Relaxed structures from a DFT study of F on Se's site in free-standing monolayer 1T-PtSe2

They can include metastable forms and reference structures, such as a clean host or a free molecule. Learned potentials proposed many of the starting structures, and made any amorphous part.

A slab (FPt64Se127, charge -1), relaxed in r2SCAN+rVV10:
192
Lattice="29.4756 0 0 -14.7378 25.5266 0 0 0 19" pbc="T T F"
Se 3.77 4.297 8.118
Se 25.706 4.297 8.118
Se 1.826 1.054 8.195
Se 5.519 1.062 8.188
Se 9.211 1.07 8.197
Se 12.895 1.07 8.2
Se 16.58 1.07 8.2
Se 20.264 1.07 8.197
Se 23.956 1.062 8.188
Se 27.65 1.054 8.194
Se 0 4.209 8.185
Se 7.38 4.259 8.193
Se 11.057 4.26 8.212
Se 14.738 4.26 8.218
Se 18.419 4.26 8.212
Se 22.096 4.259 8.193
Se -1.847 7.436 8.165
Se 1.847 7.436 8.165
Se 5.54 7.449 8.188
Se 9.217 7.448 8.215
Se 12.898 7.449 8.228
Se 16.577 7.449 8.228
Se 20.258 7.448 8.215
Se 23.936 7.449 8.188
Se -3.694 10.632 8.183
Se 0 10.63 8.168
Se 3.694 10.632 8.183
Se 7.378 10.636 8.208
Se 11.059 10.638 8.227
Se 14.738 10.639 8.234
Se 18.417 10.638 8.227
Se 22.098 10.637 8.208
Se -5.535 13.824 8.194
Se -1.846 13.822 8.175
Se 1.846 13.822 8.175
Se 5.535 13.824 8.194
Se 9.218 13.826 8.215
Se 12.899 13.828 8.23
Se 16.577 13.828 8.23
Se 20.258 13.826 8.216
Se -7.376 17.015 8.199
Se -3.69 17.015 8.181
Se 0 17.015 8.173
Se 3.69 17.015 8.181
Se 7.376 17.015 8.199
Se 11.06 17.018 8.215
Se 14.738 17.021 8.225
Se 18.415 17.018 8.215
Se -9.217 20.206 8.2
Se -5.532 20.208 8.187
Se -1.845 20.208 8.177
Se 1.844 20.208 8.177
Se 5.532 20.208 8.187
Se 9.217 20.206 8.2
Se 12.903 20.214 8.212
Se 16.573 20.214 8.213
Se -11.058 23.394 8.199
Se -7.374 23.399 8.191
Se -3.688 23.402 8.186
Se 0 23.403 8.184
Se 3.687 23.402 8.185
Se 7.374 23.399 8.191
Se 11.058 23.394 8.198
Se 14.738 23.443 8.232
Pt 3.678 0.003 9.515
Pt 7.363 0.002 9.515
Pt 11.051 -0.001 9.519
Pt 14.738 -0.001 9.519
Pt 18.424 -0.001 9.518
Pt 22.113 0.002 9.514
Pt 25.798 0.003 9.515
Pt 1.852 3.19 9.453
Pt 5.514 3.192 9.504
Pt 9.21 3.19 9.53
Pt 12.893 3.19 9.537
Pt 16.582 3.19 9.537
Pt 20.266 3.19 9.53
Pt 23.962 3.192 9.504
Pt 27.623 3.19 9.453
Pt 0 6.361 9.478
Pt 3.681 6.368 9.493
Pt 7.366 6.379 9.526
Pt 11.052 6.381 9.545
Pt 18.423 6.381 9.545
Pt 22.11 6.379 9.526
Pt 25.794 6.368 9.493
Pt -5.526 9.57 9.522
Pt -1.841 9.561 9.493
Pt 1.841 9.561 9.493
Pt 5.526 9.57 9.522
Pt 9.21 9.572 9.543
Pt 20.265 9.572 9.543
Pt -7.368 12.762 9.532
Pt -3.683 12.759 9.508
Pt 0 12.756 9.496
Pt 3.683 12.759 9.508
Pt 7.368 12.762 9.532
Pt -9.212 15.957 9.536
Pt -5.527 15.953 9.516
Pt -1.842 15.95 9.5
Pt 1.842 15.95 9.5
Pt 5.527 15.953 9.516
Pt 9.212 15.957 9.535
Pt -7.37 19.146 9.52
Pt -3.685 19.144 9.506
Pt 0 19.143 9.499
Pt 3.685 19.144 9.506
Pt 7.37 19.146 9.52
Pt -11.055 19.151 9.535
Pt 11.055 19.151 9.535
Pt 14.738 19.154 9.546
Pt -9.214 22.338 9.522
Pt -5.529 22.337 9.512
Pt -1.843 22.335 9.506
Pt 1.843 22.335 9.506
Pt 5.529 22.337 9.512
Pt 9.214 22.338 9.522
Pt -12.9 22.351 9.534
Pt 12.9 22.351 9.534
Pt 14.738 25.507 9.513
Pt 14.738 6.381 9.552
Pt 12.895 9.573 9.557
Pt 16.58 9.573 9.557
Pt 11.053 12.765 9.551
Pt 14.738 12.766 9.558
Pt 18.422 12.765 9.551
Pt 12.896 15.959 9.551
Pt 16.58 15.959 9.551
F -0.001 1.716 10.646
Se 3.655 2.139 10.815
Se 7.354 2.125 10.843
Se 22.121 2.125 10.842
Se 25.821 2.139 10.815
Se -1.832 5.279 10.791
Se 1.832 5.279 10.791
Se 5.514 5.312 10.834
Se 23.961 5.312 10.834
Se -3.672 8.496 10.828
Se 0 8.497 10.812
Se 3.672 8.496 10.828
Se -5.517 11.703 10.85
Se -1.838 11.691 10.822
Se 1.838 11.691 10.822
Se 5.517 11.703 10.85
Se -3.678 14.889 10.833
Se 0 14.885 10.822
Se 3.678 14.889 10.833
Se -5.521 18.082 10.839
Se -1.84 18.079 10.826
Se 1.84 18.079 10.825
Se 5.521 18.082 10.839
Se -7.365 21.274 10.844
Se -3.682 21.27 10.832
Se 0 21.268 10.827
Se 3.682 21.27 10.832
Se 7.365 21.274 10.844
Se -9.21 24.466 10.844
Se -5.529 24.461 10.839
Se -1.842 24.456 10.839
Se 1.843 24.456 10.839
Se 5.529 24.461 10.839
Se 9.21 24.466 10.844
Se 11.054 2.116 10.858
Se 14.738 2.118 10.857
Se 18.422 2.116 10.858
Se 9.204 5.312 10.859
Se 12.893 5.311 10.871
Se 16.582 5.311 10.871
Se 20.272 5.312 10.858
Se 7.36 8.506 10.855
Se 11.049 8.507 10.875
Se 14.738 8.506 10.882
Se 18.427 8.507 10.875
Se 22.116 8.506 10.855
Se 9.204 11.701 10.868
Se 12.893 11.702 10.882
Se 16.583 11.702 10.882
Se 20.271 11.701 10.868
Se -7.362 14.894 10.853
Se 7.362 14.894 10.853
Se 11.049 14.896 10.871
Se 14.738 14.897 10.88
Se 18.427 14.896 10.872
Se -9.208 18.088 10.855
Se 9.208 18.088 10.855
Se 12.893 18.09 10.87
Se 16.583 18.09 10.87
Se -11.052 21.28 10.854
Se 11.052 21.28 10.853
Se 14.738 21.286 10.867
Se -12.891 24.481 10.859
Se 12.891 24.481 10.859
